Relaxed structures: SnO on BiOBr

In the stack, the two sheets are strained by up to about 3% to share a cell.

The stack (Bi10Br10O20Sn10), relaxed in r2SCAN+rVV10:
50
Lattice="8.5621 0 0 0 8.5621 0 0 0 25.8859" pbc="T T F"
Br 4.281 0 6.948
Br 0.857 1.712 6.946
Br 5.993 3.425 6.946
Br 2.569 5.138 6.946
Br 7.706 6.851 6.946
Bi 6.851 0.857 8.57
Bi 3.425 2.57 8.57
Bi 0 4.282 8.569
Bi 5.138 5.992 8.57
Bi 1.711 7.706 8.57
O 0 0 9.849
O 5.136 1.712 9.85
O 7.706 2.567 9.846
O 1.713 3.424 9.848
O 4.28 4.282 9.849
O 6.849 5.138 9.846
O 0.857 5.994 9.847
O 2.569 0.855 9.851
O 3.426 6.851 9.851
O 5.993 7.707 9.85
Bi 4.281 0.001 11.125
Bi 0.856 1.713 11.128
Bi 5.994 3.424 11.131
Bi 2.569 5.138 11.127
Bi 7.704 6.849 11.129
Br 8.555 4.277 12.723
Br 6.85 0.866 12.753
Br 3.421 2.574 12.762
Br 5.151 5.992 12.753
Br 1.71 7.697 12.766
Sn 2.016 1.029 16.542
Sn 5.453 2.74 16.538
Sn 3.725 6.165 16.544
Sn 7.165 7.871 16.543
Sn 0.314 4.451 16.556
O 0.309 0.169 17.702
O 6.304 1.025 17.696
O 3.738 1.884 17.694
O 1.167 2.737 17.712
O 7.158 3.593 17.706
O 4.592 4.451 17.698
O 2.025 5.308 17.715
O 8.015 6.164 17.712
O 5.444 7.019 17.7
O 2.876 7.879 17.701
Sn 4.593 0.169 18.857
Sn 8.013 1.881 18.863
Sn 2.885 3.593 18.863
Sn 6.296 5.307 18.862
Sn 1.168 7.018 18.866
